Relaxed structures from a DFT study of the reaction SiH2Cl* → SiH2* + Cl* (decomposition of an adsorbed fragment; the group's Cl moves to a surface Si atom that is three or more bonds from its site, and its Si atom bonds to a surface Si atom that is two bonds from its site) at the two atoms of one dimer (Si-SiH2Cl and Si-Cl) on otherwise clean Si(001)-2×1, strained by −3.0% in its plane

They can include metastable forms and reference structures, such as a clean host or a free molecule. Learned potentials proposed many of the starting structures, and made any amorphous part.

A slab (Cl2H34Si113), relaxed in r2SCAN+rVV10 with the first 64 atoms held:
149
Lattice="14.9135 0 0 0 14.9135 0 0 0 25" pbc="T T F"
H 1.864 0.753 6
H 5.593 0.753 6
H 9.321 0.753 6
H 13.049 0.753 6
H 1.864 2.975 6
H 5.593 2.975 6
H 9.321 2.975 6
H 13.049 2.975 6
H 1.864 4.482 6
H 5.593 4.482 6
H 9.321 4.482 6
H 13.049 4.482 6
H 1.864 6.704 6
H 5.593 6.704 6
H 9.321 6.704 6
H 13.049 6.704 6
H 1.864 8.21 6
H 5.593 8.21 6
H 9.321 8.21 6
H 13.049 8.21 6
H 1.864 10.432 6
H 5.593 10.432 6
H 9.321 10.432 6
H 13.049 10.432 6
H 1.864 11.938 6
H 5.593 11.938 6
H 9.321 11.938 6
H 13.049 11.938 6
H 1.864 14.16 6
H 5.593 14.16 6
H 9.321 14.16 6
H 13.049 14.16 6
Si 1.864 1.864 6.993
Si 5.593 1.864 6.993
Si 9.321 1.864 6.993
Si 13.049 1.864 6.993
Si 1.864 5.593 6.993
Si 5.593 5.593 6.993
Si 9.321 5.593 6.993
Si 13.049 5.593 6.993
Si 1.864 9.321 6.993
Si 5.593 9.321 6.993
Si 9.321 9.321 6.993
Si 13.049 9.321 6.993
Si 1.864 13.049 6.993
Si 5.593 13.049 6.993
Si 9.321 13.049 6.993
Si 13.049 13.049 6.993
Si 0 1.864 8.38
Si 3.728 1.864 8.38
Si 7.457 1.864 8.38
Si 11.185 1.864 8.38
Si 0 5.593 8.38
Si 3.728 5.593 8.38
Si 7.457 5.593 8.38
Si 11.185 5.593 8.38
Si 0 9.321 8.38
Si 3.728 9.321 8.38
Si 7.457 9.321 8.38
Si 11.185 9.321 8.38
Si 0 13.049 8.38
Si 3.728 13.049 8.38
Si 7.457 13.049 8.38
Si 11.185 13.049 8.38
Si 3.792 0 9.769
Si 7.445 -0.001 9.77
Si 11.25 -0.001 9.771
Si 14.895 0 9.769
Si 3.75 3.728 9.766
Si 7.402 3.729 9.775
Si 11.199 3.729 9.77
Si 14.856 3.727 9.768
Si 3.786 7.456 9.769
Si 7.421 7.456 9.758
Si 11.243 7.455 9.763
Si 14.896 7.457 9.766
Si 3.751 11.186 9.764
Si 7.402 11.186 9.773
Si 11.206 11.187 9.764
Si 14.859 11.187 9.767
Si 9.331 7.45 11.038
Si 1.889 0.001 11.065
Si 1.844 3.73 11.065
Si 9.301 3.734 11.085
Si 1.885 7.457 11.069
Si 1.846 11.186 11.064
Si 9.308 11.185 11.071
Si 9.352 14.909 11.073
Si 5.625 0 11.246
Si 5.565 3.731 11.249
Si 13.022 3.72 11.239
Si 5.612 7.455 11.249
Si 13.074 7.456 11.238
Si 5.565 11.186 11.245
Si 13.025 11.195 11.237
Si 13.079 0.001 11.253
Si 1.866 1.865 12.427
Si 9.327 1.859 12.44
Si 1.861 5.591 12.433
Si 9.271 5.615 12.425
Si 1.865 9.324 12.429
Si 9.289 9.303 12.395
Si 1.866 13.05 12.427
Si 9.325 13.045 12.445
Si 5.592 1.863 12.675
Si 13.049 1.866 12.685
Si 5.59 5.59 12.685
Si 13.064 5.588 12.66
Si 5.59 9.325 12.673
Si 13.069 9.327 12.654
Si 13.049 13.049 12.685
Si 5.592 13.051 12.676
Si 11.088 5.624 13.918
Si 11.091 9.296 13.904
Si 7.56 9.39 13.94
Si 11.102 1.738 14.001
Si 3.641 1.75 13.979
Si 0.092 1.981 13.98
Si 7.542 1.969 13.981
Si 0.085 5.465 13.985
Si 7.542 5.524 13.987
Si 3.638 5.714 13.983
Si 3.642 9.207 13.978
Si 0.088 9.443 13.979
Si 0.092 12.928 13.98
Si 7.539 12.935 13.988
Si 3.641 13.171 13.98
Si 11.104 13.178 14.006
Si 2.741 3.733 14.729
Si 10.134 3.689 14.732
Si 0.98 7.454 14.719
Si 2.742 11.188 14.726
Si 10.141 11.226 14.735
Si 0.994 14.911 14.724
Si 8.45 14.911 14.737
Si 8.023 7.472 15.186
Si 10.415 7.465 15.188
Si 3.196 0.004 15.516
Si 10.654 0.003 15.539
Si 0.537 3.722 15.524
Si 7.945 3.735 15.493
Si 3.179 7.462 15.512
Si 0.536 11.185 15.52
Si 7.941 11.153 15.485
Cl 11.27 7.475 17.081
H 5.938 8.742 17.168
Si 7.028 7.743 17.295
Cl 6.158 5.981 17.928
H 7.991 8.173 18.334

A slab (Cl2H34Si113), relaxed in r2SCAN+rVV10 with the first 64 atoms held:
149
Lattice="14.9135 0 0 0 14.9135 0 0 0 25" pbc="T T F"
H 1.864 0.753 6
H 5.593 0.753 6
H 9.321 0.753 6
H 13.049 0.753 6
H 1.864 2.975 6
H 5.593 2.975 6
H 9.321 2.975 6
H 13.049 2.975 6
H 1.864 4.482 6
H 5.593 4.482 6
H 9.321 4.482 6
H 13.049 4.482 6
H 1.864 6.704 6
H 5.593 6.704 6
H 9.321 6.704 6
H 13.049 6.704 6
H 1.864 8.21 6
H 5.593 8.21 6
H 9.321 8.21 6
H 13.049 8.21 6
H 1.864 10.432 6
H 5.593 10.432 6
H 9.321 10.432 6
H 13.049 10.432 6
H 1.864 11.938 6
H 5.593 11.938 6
H 9.321 11.938 6
H 13.049 11.938 6
H 1.864 14.16 6
H 5.593 14.16 6
H 9.321 14.16 6
H 13.049 14.16 6
Si 1.864 1.864 6.993
Si 5.593 1.864 6.993
Si 9.321 1.864 6.993
Si 13.049 1.864 6.993
Si 1.864 5.593 6.993
Si 5.593 5.593 6.993
Si 9.321 5.593 6.993
Si 13.049 5.593 6.993
Si 1.864 9.321 6.993
Si 5.593 9.321 6.993
Si 9.321 9.321 6.993
Si 13.049 9.321 6.993
Si 1.864 13.049 6.993
Si 5.593 13.049 6.993
Si 9.321 13.049 6.993
Si 13.049 13.049 6.993
Si 0 1.864 8.38
Si 3.728 1.864 8.38
Si 7.457 1.864 8.38
Si 11.185 1.864 8.38
Si 0 5.593 8.38
Si 3.728 5.593 8.38
Si 7.457 5.593 8.38
Si 11.185 5.593 8.38
Si 0 9.321 8.38
Si 3.728 9.321 8.38
Si 7.457 9.321 8.38
Si 11.185 9.321 8.38
Si 0 13.049 8.38
Si 3.728 13.049 8.38
Si 7.457 13.049 8.38
Si 11.185 13.049 8.38
Si 3.749 0 9.77
Si 7.394 0.001 9.773
Si 11.195 0.001 9.773
Si 14.849 0 9.771
Si 3.784 3.725 9.764
Si 7.441 3.727 9.765
Si 11.249 3.726 9.769
Si 14.895 3.728 9.765
Si 3.746 7.458 9.764
Si 7.402 7.457 9.764
Si 11.223 7.46 9.757
Si 14.855 7.457 9.77
Si 3.783 11.187 9.766
Si 7.439 11.186 9.767
Si 11.239 11.184 9.775
Si 14.889 11.186 9.765
Si 9.316 7.465 11.039
Si 1.84 0.001 11.064
Si 9.289 0.008 11.08
Si 1.886 3.729 11.065
Si 9.346 3.725 11.065
Si 1.844 7.456 11.068
Si 1.881 11.187 11.062
Si 9.336 11.181 11.081
Si 13.016 0.001 11.249
Si 5.616 3.713 11.231
Si 13.082 3.727 11.246
Si 5.567 7.457 11.235
Si 5.617 11.195 11.236
Si 13.075 11.183 11.249
Si 5.566 0.002 11.256
Si 13.029 7.456 11.252
Si 1.863 1.865 12.429
Si 1.87 5.592 12.433
Si 9.385 5.607 12.386
Si 1.859 9.324 12.427
Si 9.35 9.303 12.425
Si 1.863 13.05 12.427
Si 9.319 13.051 12.441
Si 9.315 1.875 12.452
Si 5.569 5.58 12.642
Si 5.598 1.868 12.691
Si 13.046 1.864 12.68
Si 13.054 5.587 12.678
Si 5.568 9.328 12.655
Si 13.046 9.323 12.684
Si 5.594 13.048 12.684
Si 13.048 13.049 12.678
Si 7.566 5.613 13.847
Si 7.531 9.292 13.927
Si 0.087 1.745 13.98
Si 7.542 1.756 14.018
Si 3.638 1.984 13.98
Si 11.1 1.99 13.992
Si 3.647 5.466 13.985
Si 11.095 5.499 13.965
Si 0.092 5.706 13.98
Si 0.086 9.2 13.982
Si 3.634 9.444 13.976
Si 11.085 9.399 13.976
Si 3.638 12.929 13.979
Si 11.098 12.939 13.988
Si 0.087 13.164 13.979
Si 7.542 13.176 13.999
Si 2.734 0 14.721
Si 10.196 0.009 14.734
Si 0.992 3.725 14.729
Si 2.744 7.453 14.716
Si 0.99 11.181 14.725
Si 8.501 11.223 14.742
Si 8.491 3.715 14.781
Si 10.571 7.443 15.139
Si 8.175 7.428 15.171
Si 7.992 0.002 15.531
Si 3.197 3.724 15.526
Si 10.711 3.75 15.525
Si 0.545 7.453 15.514
Si 3.195 11.185 15.521
Si 10.697 11.171 15.508
Si 0.533 14.91 15.515
H 5.659 7.358 17.112
Cl 11.302 7.438 17.085
Si 7.106 7.037 17.209
Cl 7.244 4.992 17.569
H 7.7 7.726 18.377

A slab (Cl2H36Si113), relaxed in r2SCAN+rVV10 with the first 64 atoms held:
151
Lattice="14.9135 0 0 0 14.9135 0 0 0 25" pbc="T T F"
H 1.864 0.753 6
H 5.593 0.753 6
H 9.321 0.753 6
H 13.049 0.753 6
H 1.864 2.975 6
H 5.593 2.975 6
H 9.321 2.975 6
H 13.049 2.975 6
H 1.864 4.482 6
H 5.593 4.482 6
H 9.321 4.482 6
H 13.049 4.482 6
H 1.864 6.704 6
H 5.593 6.704 6
H 9.321 6.704 6
H 13.049 6.704 6
H 1.864 8.21 6
H 5.593 8.21 6
H 9.321 8.21 6
H 13.049 8.21 6
H 1.864 10.432 6
H 5.593 10.432 6
H 9.321 10.432 6
H 13.049 10.432 6
H 1.864 11.938 6
H 5.593 11.938 6
H 9.321 11.938 6
H 13.049 11.938 6
H 1.864 14.16 6
H 5.593 14.16 6
H 9.321 14.16 6
H 13.049 14.16 6
Si 1.864 1.864 6.993
Si 5.593 1.864 6.993
Si 9.321 1.864 6.993
Si 13.049 1.864 6.993
Si 1.864 5.593 6.993
Si 5.593 5.593 6.993
Si 9.321 5.593 6.993
Si 13.049 5.593 6.993
Si 1.864 9.321 6.993
Si 5.593 9.321 6.993
Si 9.321 9.321 6.993
Si 13.049 9.321 6.993
Si 1.864 13.049 6.993
Si 5.593 13.049 6.993
Si 9.321 13.049 6.993
Si 13.049 13.049 6.993
Si 0 1.864 8.38
Si 3.728 1.864 8.38
Si 7.457 1.864 8.38
Si 11.185 1.864 8.38
Si 0 5.593 8.38
Si 3.728 5.593 8.38
Si 7.457 5.593 8.38
Si 11.185 5.593 8.38
Si 0 9.321 8.38
Si 3.728 9.321 8.38
Si 7.457 9.321 8.38
Si 11.185 9.321 8.38
Si 0 13.049 8.38
Si 3.728 13.049 8.38
Si 7.457 13.049 8.38
Si 11.185 13.049 8.38
Si 11.232 7.443 9.747
Si 11.259 11.199 9.746
Si 14.848 0.001 9.77
Si 3.778 3.73 9.779
Si 7.433 3.729 9.774
Si 11.21 3.734 9.787
Si 14.878 3.728 9.77
Si 3.761 7.451 9.753
Si 7.405 7.455 9.762
Si 14.871 7.454 9.761
Si 3.778 11.192 9.764
Si 7.43 11.188 9.757
Si 14.911 11.187 9.766
Si 3.751 14.91 9.78
Si 7.4 14.911 9.783
Si 11.183 14.908 9.785
Si 9.328 7.417 11.022
Si 1.862 7.458 11.049
Si 9.356 11.224 11.017
Si 1.867 3.732 11.074
Si 9.311 3.753 11.118
Si 1.891 11.175 11.087
Si 1.834 14.911 11.07
Si 9.283 14.889 11.119
Si 13.016 0.009 11.249
Si 13.053 3.725 11.248
Si 5.572 7.444 11.232
Si 13.045 7.441 11.229
Si 5.605 11.207 11.229
Si 13.084 11.203 11.221
Si 5.618 3.729 11.255
Si 5.572 14.903 11.271
Si 9.441 9.322 12.265
Si 1.854 1.864 12.434
Si 1.877 5.607 12.416
Si 1.939 9.297 12.432
Si 1.858 13.048 12.443
Si 9.307 1.864 12.456
Si 9.287 5.634 12.493
Si 9.25 13.006 12.484
Si 5.578 9.329 12.612
Si 13.09 9.328 12.613
Si 5.59 1.864 12.691
Si 13.036 1.867 12.695
Si 5.578 5.593 12.69
Si 13.002 5.586 12.678
Si 5.607 13.038 12.717
Si 13.058 13.053 12.671
Si 7.646 9.336 13.651
Si 0.069 5.629 13.925
Si 0.114 9.29 13.91
Si 11.132 9.335 13.861
Si 11.089 13.008 13.946
Si 0.079 1.743 13.995
Si 7.535 1.758 14.011
Si 3.631 1.973 13.982
Si 11.085 1.99 14.009
Si 3.613 5.503 13.96
Si 11.052 5.53 14.006
Si 3.675 9.392 13.995
Si 3.638 12.932 13.99
Si 0.08 13.179 14.004
Si 7.489 5.704 14.064
Si 7.531 13.052 14.095
Si 1.04 3.697 14.733
Si 1.051 11.228 14.736
Si 2.73 14.908 14.739
Si 10.144 0.03 14.763
Si 8.463 3.728 14.791
Si 10.519 7.497 15.138
Si 3.113 7.439 15.153
Si 0.723 7.46 15.212
Si 8.132 7.674 15.212
Si 8.108 11.023 15.194
Si 10.491 11.132 15.192
Si 0.524 0.008 15.532
Si 3.234 3.738 15.503
Si 10.671 3.753 15.525
Si 3.246 11.17 15.513
Si 7.951 14.899 15.524
H 11.106 11.11 16.548
H 0.154 7.472 16.588
H 5.815 9.363 16.552
Si 7.295 9.354 16.701
Cl 11.354 7.6 17.044
Cl 3.82 7.345 17.11
H 7.637 9.351 18.149

A slab (Cl2H34Si113), relaxed in r2SCAN+rVV10 with the first 64 atoms held:
149
Lattice="14.9135 0 0 0 14.9135 0 0 0 25" pbc="T T F"
H 1.864 0.753 6
H 5.593 0.753 6
H 9.321 0.753 6
H 13.049 0.753 6
H 1.864 2.975 6
H 5.593 2.975 6
H 9.321 2.975 6
H 13.049 2.975 6
H 1.864 4.482 6
H 5.593 4.482 6
H 9.321 4.482 6
H 13.049 4.482 6
H 1.864 6.704 6
H 5.593 6.704 6
H 9.321 6.704 6
H 13.049 6.704 6
H 1.864 8.21 6
H 5.593 8.21 6
H 9.321 8.21 6
H 13.049 8.21 6
H 1.864 10.432 6
H 5.593 10.432 6
H 9.321 10.432 6
H 13.049 10.432 6
H 1.864 11.938 6
H 5.593 11.938 6
H 9.321 11.938 6
H 13.049 11.938 6
H 1.864 14.16 6
H 5.593 14.16 6
H 9.321 14.16 6
H 13.049 14.16 6
Si 1.864 1.864 6.993
Si 5.593 1.864 6.993
Si 9.321 1.864 6.993
Si 13.049 1.864 6.993
Si 1.864 5.593 6.993
Si 5.593 5.593 6.993
Si 9.321 5.593 6.993
Si 13.049 5.593 6.993
Si 1.864 9.321 6.993
Si 5.593 9.321 6.993
Si 9.321 9.321 6.993
Si 13.049 9.321 6.993
Si 1.864 13.049 6.993
Si 5.593 13.049 6.993
Si 9.321 13.049 6.993
Si 13.049 13.049 6.993
Si 0 1.864 8.38
Si 3.728 1.864 8.38
Si 7.457 1.864 8.38
Si 11.185 1.864 8.38
Si 0 5.593 8.38
Si 3.728 5.593 8.38
Si 7.457 5.593 8.38
Si 11.185 5.593 8.38
Si 0 9.321 8.38
Si 3.728 9.321 8.38
Si 7.457 9.321 8.38
Si 11.185 9.321 8.38
Si 0 13.049 8.38
Si 3.728 13.049 8.38
Si 7.457 13.049 8.38
Si 11.185 13.049 8.38
Si 11.227 7.443 9.748
Si 11.259 11.2 9.747
Si 14.85 0.001 9.769
Si 3.778 3.731 9.777
Si 7.432 3.73 9.772
Si 11.209 3.734 9.787
Si 14.878 3.729 9.77
Si 3.75 7.45 9.759
Si 7.398 7.455 9.76
Si 14.87 7.453 9.762
Si 0.001 11.187 9.766
Si 3.783 11.192 9.763
Si 7.439 11.19 9.762
Si 3.756 14.91 9.776
Si 7.401 14.91 9.781
Si 11.183 14.907 9.785
Si 9.32 7.417 11.02
Si 9.364 11.228 11.031
Si 1.868 3.732 11.072
Si 9.309 3.754 11.117
Si 1.852 7.457 11.065
Si 1.896 11.174 11.086
Si 1.84 14.912 11.064
Si 9.283 14.884 11.117
Si 13.018 0.01 11.246
Si 13.052 3.723 11.246
Si 5.565 7.443 11.231
Si 13.043 7.439 11.226
Si 5.611 11.208 11.228
Si 13.085 11.205 11.218
Si 5.618 3.728 11.253
Si 5.574 14.902 11.269
Si 9.436 9.318 12.269
Si 1.855 1.862 12.428
Si 9.304 1.863 12.447
Si 1.874 5.602 12.429
Si 1.939 9.301 12.445
Si 1.866 13.051 12.435
Si 9.282 5.634 12.493
Si 9.256 13.009 12.503
Si 5.577 9.328 12.609
Si 13.086 9.328 12.606
Si 5.589 1.864 12.687
Si 13.036 1.866 12.693
Si 5.577 5.591 12.689
Si 12.994 5.585 12.675
Si 5.612 13.039 12.718
Si 13.068 13.055 12.668
Si 7.639 9.334 13.655
Si 0.051 5.622 13.934
Si 0.097 9.297 13.919
Si 11.137 9.325 13.859
Si 0.083 1.743 13.987
Si 7.535 1.757 14.005
Si 3.631 1.975 13.978
Si 11.079 1.987 13.998
Si 3.617 5.494 13.965
Si 11.046 5.527 14.004
Si 3.682 9.395 13.998
Si 3.642 12.93 13.987
Si 11.112 13.013 13.961
Si 0.092 13.182 13.994
Si 7.485 5.706 14.067
Si 7.53 13.058 14.104
Si 1.034 3.696 14.737
Si 1.051 11.228 14.733
Si 2.733 14.908 14.732
Si 10.143 0.026 14.761
Si 8.459 3.729 14.786
Si 3.133 7.437 15.15
Si 10.521 7.492 15.141
Si 10.473 11.13 15.145
Si 0.747 7.459 15.162
Si 8.134 7.674 15.216
Si 8.099 11.024 15.197
Si 0.528 0.008 15.528
Si 3.232 3.733 15.509
Si 10.667 3.746 15.518
Si 3.245 11.173 15.513
Si 7.95 14.906 15.532
H 5.832 9.363 16.578
Si 7.313 9.354 16.711
Cl 11.356 7.59 17.047
Cl 3.841 7.343 17.104
H 7.68 9.344 18.154

A slab (Cl2H34Si113), relaxed in r2SCAN+rVV10 with the first 64 atoms held:
149
Lattice="14.9135 0 0 0 14.9135 0 0 0 25" pbc="T T F"
H 1.864 0.753 6
H 5.593 0.753 6
H 9.321 0.753 6
H 13.049 0.753 6
H 1.864 2.975 6
H 5.593 2.975 6
H 9.321 2.975 6
H 13.049 2.975 6
H 1.864 4.482 6
H 5.593 4.482 6
H 9.321 4.482 6
H 13.049 4.482 6
H 1.864 6.704 6
H 5.593 6.704 6
H 9.321 6.704 6
H 13.049 6.704 6
H 1.864 8.21 6
H 5.593 8.21 6
H 9.321 8.21 6
H 13.049 8.21 6
H 1.864 10.432 6
H 5.593 10.432 6
H 9.321 10.432 6
H 13.049 10.432 6
H 1.864 11.938 6
H 5.593 11.938 6
H 9.321 11.938 6
H 13.049 11.938 6
H 1.864 14.16 6
H 5.593 14.16 6
H 9.321 14.16 6
H 13.049 14.16 6
Si 1.864 1.864 6.993
Si 5.593 1.864 6.993
Si 9.321 1.864 6.993
Si 13.049 1.864 6.993
Si 1.864 5.593 6.993
Si 5.593 5.593 6.993
Si 9.321 5.593 6.993
Si 13.049 5.593 6.993
Si 1.864 9.321 6.993
Si 5.593 9.321 6.993
Si 9.321 9.321 6.993
Si 13.049 9.321 6.993
Si 1.864 13.049 6.993
Si 5.593 13.049 6.993
Si 9.321 13.049 6.993
Si 13.049 13.049 6.993
Si 0 1.864 8.38
Si 3.728 1.864 8.38
Si 7.457 1.864 8.38
Si 11.185 1.864 8.38
Si 0 5.593 8.38
Si 3.728 5.593 8.38
Si 7.457 5.593 8.38
Si 11.185 5.593 8.38
Si 0 9.321 8.38
Si 3.728 9.321 8.38
Si 7.457 9.321 8.38
Si 11.185 9.321 8.38
Si 0 13.049 8.38
Si 3.728 13.049 8.38
Si 7.457 13.049 8.38
Si 11.185 13.049 8.38
Si 11.232 7.47 9.749
Si 3.753 0.002 9.776
Si 7.398 0.002 9.78
Si 11.181 0.006 9.782
Si 3.782 3.72 9.759
Si 7.434 3.727 9.758
Si 11.264 3.716 9.752
Si 14.905 3.727 9.763
Si 3.746 7.463 9.759
Si 7.405 7.457 9.763
Si 14.866 7.46 9.766
Si 3.784 11.183 9.775
Si 7.436 11.185 9.775
Si 11.218 11.178 9.791
Si 14.878 11.185 9.77
Si 14.85 14.912 9.768
Si 9.358 3.7 11.021
Si 9.328 7.496 11.026
Si 9.28 0.029 11.115
Si 1.891 3.727 11.069
Si 1.85 7.456 11.069
Si 1.874 11.186 11.062
Si 9.315 11.169 11.118
Si 1.839 14.912 11.064
Si 5.607 3.703 11.225
Si 13.088 3.722 11.233
Si 5.564 7.471 11.225
Si 13.041 7.47 11.238
Si 13.015 14.904 11.241
Si 5.571 0.008 11.269
Si 5.62 11.185 11.256
Si 13.061 11.181 11.259
Si 9.445 5.596 12.283
Si 1.85 1.861 12.43
Si 1.898 5.592 12.435
Si 1.846 9.323 12.428
Si 1.856 13.048 12.428
Si 9.234 1.914 12.478
Si 9.288 9.287 12.488
Si 9.309 13.059 12.458
Si 5.575 5.588 12.601
Si 13.111 5.593 12.641
Si 5.598 1.873 12.713
Si 13.057 1.858 12.661
Si 5.578 9.315 12.688
Si 13.027 9.319 12.697
Si 5.589 13.047 12.691
Si 13.033 13.049 12.688
Si 7.636 5.583 13.658
Si 11.08 1.892 13.924
Si 11.145 5.591 13.884
Si 0.078 1.735 13.988
Si 3.626 1.98 13.977
Si 3.678 5.471 13.988
Si 0.119 5.708 13.974
Si 0.075 9.192 13.987
Si 3.622 9.443 13.972
Si 11.056 9.384 13.993
Si 3.629 12.928 13.981
Si 11.088 12.929 14.014
Si 0.08 13.16 13.98
Si 7.535 13.161 14.01
Si 7.518 1.857 14.095
Si 7.491 9.216 14.062
Si 0.99 3.718 14.724
Si 2.751 7.449 14.718
Si 0.978 11.175 14.728
Si 2.73 14.911 14.728
Si 8.466 11.191 14.788
Si 10.129 14.881 14.765
Si 10.465 3.766 15.161
Si 8.078 3.893 15.198
Si 8.138 7.247 15.21
Si 10.522 7.436 15.153
Si 7.937 0.016 15.535
Si 3.195 3.723 15.515
Si 0.551 7.446 15.521
Si 3.183 11.182 15.52
Si 10.672 11.157 15.515
Si 0.527 14.902 15.521
H 5.833 5.61 16.633
Si 7.322 5.582 16.723
Cl 11.31 3.71 17.057
Cl 11.328 7.426 17.066
H 7.717 5.582 18.158

A slab (Cl2H34Si113), relaxed in r2SCAN+rVV10 with the first 64 atoms held:
149
Lattice="14.9135 0 0 0 14.9135 0 0 0 25" pbc="T T F"
H 1.864 0.753 6
H 5.593 0.753 6
H 9.321 0.753 6
H 13.049 0.753 6
H 1.864 2.975 6
H 5.593 2.975 6
H 9.321 2.975 6
H 13.049 2.975 6
H 1.864 4.482 6
H 5.593 4.482 6
H 9.321 4.482 6
H 13.049 4.482 6
H 1.864 6.704 6
H 5.593 6.704 6
H 9.321 6.704 6
H 13.049 6.704 6
H 1.864 8.21 6
H 5.593 8.21 6
H 9.321 8.21 6
H 13.049 8.21 6
H 1.864 10.432 6
H 5.593 10.432 6
H 9.321 10.432 6
H 13.049 10.432 6
H 1.864 11.938 6
H 5.593 11.938 6
H 9.321 11.938 6
H 13.049 11.938 6
H 1.864 14.16 6
H 5.593 14.16 6
H 9.321 14.16 6
H 13.049 14.16 6
Si 1.864 1.864 6.993
Si 5.593 1.864 6.993
Si 9.321 1.864 6.993
Si 13.049 1.864 6.993
Si 1.864 5.593 6.993
Si 5.593 5.593 6.993
Si 9.321 5.593 6.993
Si 13.049 5.593 6.993
Si 1.864 9.321 6.993
Si 5.593 9.321 6.993
Si 9.321 9.321 6.993
Si 13.049 9.321 6.993
Si 1.864 13.049 6.993
Si 5.593 13.049 6.993
Si 9.321 13.049 6.993
Si 13.049 13.049 6.993
Si 0 1.864 8.38
Si 3.728 1.864 8.38
Si 7.457 1.864 8.38
Si 11.185 1.864 8.38
Si 0 5.593 8.38
Si 3.728 5.593 8.38
Si 7.457 5.593 8.38
Si 11.185 5.593 8.38
Si 0 9.321 8.38
Si 3.728 9.321 8.38
Si 7.457 9.321 8.38
Si 11.185 9.321 8.38
Si 0 13.049 8.38
Si 3.728 13.049 8.38
Si 7.457 13.049 8.38
Si 11.185 13.049 8.38
Si 11.228 7.47 9.748
Si 3.765 0.002 9.774
Si 7.438 0.013 9.802
Si 11.201 0.01 9.789
Si 3.767 3.721 9.753
Si 7.418 3.723 9.752
Si 11.249 3.712 9.755
Si 14.891 3.721 9.761
Si 3.747 7.464 9.76
Si 7.398 7.463 9.759
Si 14.871 7.462 9.758
Si 3.779 11.181 9.772
Si 7.429 11.182 9.771
Si 11.216 11.178 9.791
Si 14.873 11.185 9.776
Si 14.86 14.91 9.768
Si 9.335 3.7 11.022
Si 9.319 7.552 11.017
Si 1.877 3.729 11.064
Si 1.85 7.461 11.068
Si 1.874 11.185 11.064
Si 9.306 11.171 11.104
Si 1.852 14.905 11.063
Si 9.329 0.035 11.164
Si 5.59 3.712 11.214
Si 13.073 3.699 11.235
Si 5.563 7.488 11.229
Si 13.048 7.482 11.221
Si 5.61 11.173 11.249
Si 13.055 11.176 11.267
Si 5.592 14.908 11.26
Si 13.034 14.878 11.25
Si 9.383 5.629 12.226
Si 1.854 1.861 12.418
Si 1.884 5.592 12.428
Si 1.852 9.324 12.435
Si 1.864 13.046 12.434
Si 9.3 9.312 12.511
Si 9.372 13.038 12.459
Si 9.292 1.961 12.561
Si 5.548 5.594 12.59
Si 13.133 5.592 12.595
Si 13.064 1.834 12.674
Si 5.565 1.869 12.683
Si 5.601 9.321 12.71
Si 13.014 9.309 12.701
Si 5.59 13.036 12.679
Si 13.012 13.032 12.714
Si 7.602 5.609 13.646
Si 11.14 5.629 13.766
Si 7.56 12.951 13.95
Si 0.093 1.718 13.986
Si 3.615 1.982 13.974
Si 3.659 5.476 13.98
Si 0.109 5.705 13.974
Si 0.07 9.19 13.981
Si 3.633 9.448 13.979
Si 11.066 9.402 14.022
Si 3.643 12.916 13.987
Si 11.067 12.912 14.041
Si 0.079 13.147 13.97
Si 11.164 1.677 14.065
Si 7.453 1.95 14.092
Si 7.53 9.298 14.069
Si 0.985 3.712 14.715
Si 10.354 3.697 14.706
Si 2.744 7.46 14.714
Si 0.98 11.168 14.726
Si 2.74 14.899 14.722
Si 8.461 14.897 14.785
Si 10.498 7.409 15.121
Si 8.064 3.934 15.207
Si 8.115 7.284 15.179
Si 8.327 11.155 15.272
Si 10.667 14.783 15.441
Si 3.189 3.728 15.512
Si 0.543 7.447 15.515
Si 3.183 11.178 15.529
Si 0.539 14.885 15.516
Si 10.724 11.147 15.578
H 5.905 5.584 16.745
Si 7.395 5.645 16.751
Cl 11.304 7.203 17.029
Cl 7.309 11.252 17.098
H 7.881 5.622 18.156
